Relaxed surfaces of PrCuSn (P63mc)

Miller indices refer to the conventional cell with roughly a = 4.6 Å, c = 7.7 Å. A slab's termination, or an adsorbate's site, needn't be the most stable one. Unless it was free, the lattice is the bulk crystal's, which may come from another functional.

A (10-12) slab (8 Cu, 8 Pr and 8 Sn atoms), relaxed in RPBE with the first 12 atoms held:
24
Lattice="4.6665 0 0 0 11.2898 0 0 0 25.3244" pbc="T T F"
Cu 0 8.545 10.602
Sn 2.333 3.251 10.961
Pr 0 5.502 11.34
Pr 2.333 11.147 11.34
Cu 0 1.936 11.542
Sn 2.333 7.931 11.901
Cu 2.333 5.652 13.423
Sn 0 0.357 13.782
Pr 2.333 2.609 14.162
Pr 0 8.254 14.162
Cu 2.333 10.332 14.364
Sn 0 5.038 14.723
Sn 0 6.277 8.16
Cu 2.333 0.735 8.483
Pr 2.333 8.441 8.498
Pr 0 2.882 8.579
Cu 2.333 5.215 9.036
Sn 0 10.883 9.006
Cu 0 2.954 16.418
Sn 2.333 8.774 16.691
Pr 2.333 5.401 16.923
Cu 0 7.53 16.918
Pr 0 11.148 17.019
Sn 2.333 2.123 17.487

A (10-12) slab (8 Cu, 8 Pr and 8 Sn atoms), relaxed in RPBE with the first 12 atoms held:
24
Lattice="4.6665 0 0 0 11.2898 0 0 0 25.3244" pbc="T T F"
Sn 2.333 2.123 6.588
Pr 0 11.148 7.056
Pr 2.333 5.401 7.152
Cu 0 7.53 7.157
Sn 2.333 8.774 7.383
Cu 0 2.954 7.657
Sn 0 5.038 9.352
Cu 2.333 10.332 9.711
Pr 2.333 2.609 9.913
Pr 0 8.254 9.913
Sn 0 0.357 10.292
Cu 2.333 5.652 10.651
Sn 2.333 7.76 12.296
Cu 0 1.788 12.633
Pr 2.333 10.937 12.621
Pr 0 5.303 12.66
Sn 2.333 2.982 13.32
Cu 0 8.392 13.62
Cu 2.333 5.176 15.008
Sn 0 10.848 15.042
Cu 2.333 0.816 15.364
Pr 0 2.863 15.609
Pr 2.333 8.453 15.643
Sn 0 6.255 15.835

A (10-12) slab with H added as an adsorbate (16 Cu, 1 H, 16 Pr and 16 Sn atoms), relaxed in RPBE with the first 24 atoms held:
49
Lattice="9.333 0 0 0 11.2898 0 0 0 25.3244" pbc="T T F"
Sn 2.333 2.123 6.588
Sn 7 2.123 6.588
Pr 0 11.148 7.056
Pr 4.667 11.148 7.056
Pr 2.333 5.401 7.152
Pr 7 5.401 7.152
Cu 0 7.53 7.157
Cu 4.667 7.53 7.157
Sn 2.333 8.774 7.383
Sn 7 8.774 7.383
Cu 0 2.954 7.657
Cu 4.667 2.954 7.657
Sn 0 5.038 9.352
Sn 4.667 5.038 9.352
Cu 2.333 10.332 9.711
Cu 7 10.332 9.711
Pr 2.333 2.609 9.913
Pr 7 2.609 9.913
Pr 0 8.254 9.913
Pr 4.667 8.254 9.913
Sn 0 0.357 10.292
Sn 4.667 0.357 10.292
Cu 2.333 5.652 10.651
Cu 7 5.652 10.651
Sn 2.333 7.801 12.288
Sn 7 7.797 12.276
Cu 4.668 1.81 12.633
Cu 9.332 1.81 12.633
Pr 7 10.969 12.628
Pr 4.703 5.351 12.667
Pr 9.296 5.351 12.667
Pr 2.333 10.99 12.672
Sn 2.333 3.12 13.116
Sn 7 3.003 13.38
Cu 4.668 8.423 13.62
Cu 9.331 8.423 13.62
Cu 2.333 5.24 14.918
Cu 7 5.173 15.047
Sn 4.681 10.861 15.018
Sn 9.318 10.861 15.018
Cu 7 0.895 15.386
Pr 0.155 2.836 15.585
Pr 4.511 2.836 15.585
Pr 2.333 8.459 15.647
Pr 7 8.459 15.633
Cu 2.333 0.573 15.736
Sn 4.668 6.266 15.837
Sn 9.332 6.266 15.837
H 2.333 2.041 16.504

A (10-12) slab with H added as an adsorbate (16 Cu, 1 H, 16 Pr and 16 Sn atoms), relaxed in RPBE with the first 24 atoms held:
49
Lattice="9.333 0 0 0 11.2898 0 0 0 25.3244" pbc="T T F"
Sn 0 6.277 6.91
Sn 4.667 6.277 6.91
Cu 2.333 0.735 7.233
Cu 7 0.735 7.233
Pr 2.333 8.441 7.248
Pr 7 8.441 7.248
Pr 0 2.882 7.329
Pr 4.667 2.882 7.329
Cu 2.333 5.215 7.786
Cu 7 5.215 7.786
Sn 0 10.883 7.756
Sn 4.667 10.883 7.756
Cu 0 8.545 9.352
Cu 4.667 8.545 9.352
Sn 2.333 3.251 9.711
Sn 7 3.251 9.711
Pr 0 5.502 10.09
Pr 4.667 5.502 10.09
Pr 2.333 11.147 10.09
Pr 7 11.147 10.09
Cu 0 1.936 10.292
Cu 4.667 1.936 10.292
Sn 2.333 7.931 10.651
Sn 7 7.931 10.651
Cu 2.364 6.009 12.467
Cu 6.97 6.009 12.467
Sn 0 0.49 12.579
Sn 4.667 0.48 12.557
Pr 4.667 8.546 12.789
Pr 2.363 2.823 12.88
Pr 6.97 2.823 12.88
Pr 0 8.514 12.871
Sn 0 5.138 13.369
Sn 4.667 5.258 13.638
Cu 2.337 10.993 13.765
Cu 6.996 10.993 13.765
Cu 0 2.925 15.012
Cu 4.667 3.028 15.166
Sn 2.361 8.772 15.379
Sn 6.972 8.772 15.379
Cu 4.667 7.391 15.481
Pr 2.132 5.47 15.747
Pr 7.202 5.47 15.747
Cu 0 7.698 15.925
Pr 0 11.093 15.881
Pr 4.667 11.107 15.881
Sn 2.333 2.034 16.064
Sn 7 2.034 16.064
H 0 6.24 16.738

A (10-12) slab with S added as an adsorbate (16 Cu, 16 Pr, 1 S and 16 Sn atoms), relaxed in RPBE with the first 24 atoms held:
49
Lattice="9.333 0 0 0 11.2898 0 0 0 25.3244" pbc="T T F"
Sn 2.333 2.123 6.588
Sn 7 2.123 6.588
Pr 0 11.148 7.056
Pr 4.667 11.148 7.056
Pr 2.333 5.401 7.152
Pr 7 5.401 7.152
Cu 0 7.53 7.157
Cu 4.667 7.53 7.157
Sn 2.333 8.774 7.383
Sn 7 8.774 7.383
Cu 0 2.954 7.657
Cu 4.667 2.954 7.657
Sn 0 5.038 9.352
Sn 4.667 5.038 9.352
Cu 2.333 10.332 9.711
Cu 7 10.332 9.711
Pr 2.333 2.609 9.913
Pr 7 2.609 9.913
Pr 0 8.254 9.913
Pr 4.667 8.254 9.913
Sn 0 0.357 10.292
Sn 4.667 0.357 10.292
Cu 2.333 5.652 10.651
Cu 7 5.652 10.651
Sn 2.333 7.809 12.283
Sn 7 7.794 12.271
Pr 7 10.97 12.61
Cu 0.001 1.791 12.664
Cu 4.665 1.791 12.664
Pr 4.696 5.329 12.669
Pr 9.303 5.329 12.669
Pr 2.333 11.001 12.687
Sn 2.333 3.114 13.13
Sn 7 2.991 13.387
Cu 4.673 8.397 13.606
Cu 9.327 8.397 13.606
Cu 2.333 5.245 14.921
Cu 7 5.197 15.013
Sn 4.68 10.858 14.96
Sn 9.319 10.858 14.96
Cu 7 0.832 15.376
Pr 2.333 8.458 15.649
Pr 7 8.481 15.63
Pr 0.185 2.84 15.696
Pr 4.481 2.84 15.696
Sn 4.673 6.304 15.8
Sn 9.327 6.304 15.8
Cu 2.333 0.428 15.882
S 2.333 2.219 17.289

A (10-12) slab (16 Cu, 16 Pr and 16 Sn atoms), relaxed in RPBE with the first 24 atoms held:
48
Lattice="9.333 0 0 0 11.2898 0 0 0 25.3244" pbc="T T F"
Sn 2.333 2.123 6.588
Sn 7 2.123 6.588
Pr 0 11.148 7.056
Pr 4.667 11.148 7.056
Pr 2.333 5.401 7.152
Pr 7 5.401 7.152
Cu 0 7.53 7.157
Cu 4.667 7.53 7.157
Sn 2.333 8.774 7.383
Sn 7 8.774 7.383
Cu 0 2.954 7.657
Cu 4.667 2.954 7.657
Sn 0 5.038 9.352
Sn 4.667 5.038 9.352
Cu 2.333 10.332 9.711
Cu 7 10.332 9.711
Pr 2.333 2.609 9.913
Pr 7 2.609 9.913
Pr 0 8.254 9.913
Pr 4.667 8.254 9.913
Sn 0 0.357 10.292
Sn 4.667 0.357 10.292
Cu 2.333 5.652 10.651
Cu 7 5.652 10.651
Sn 2.333 7.756 12.31
Sn 7 7.76 12.308
Cu 0.003 1.781 12.639
Cu 4.664 1.781 12.639
Pr 2.333 10.935 12.623
Pr 7 10.938 12.625
Pr 4.669 5.309 12.659
Pr 9.331 5.309 12.659
Sn 2.333 2.989 13.317
Sn 7 2.984 13.325
Cu 0 8.378 13.642
Cu 4.667 8.378 13.642
Cu 2.333 5.207 14.981
Cu 7 5.202 14.988
Sn 0 10.851 15.038
Sn 4.667 10.851 15.038
Cu 2.333 0.812 15.381
Cu 7 0.83 15.379
Pr 0.005 2.869 15.61
Pr 4.662 2.869 15.61
Pr 2.333 8.466 15.656
Pr 7 8.469 15.657
Sn -0.001 6.264 15.839
Sn 4.667 6.264 15.839
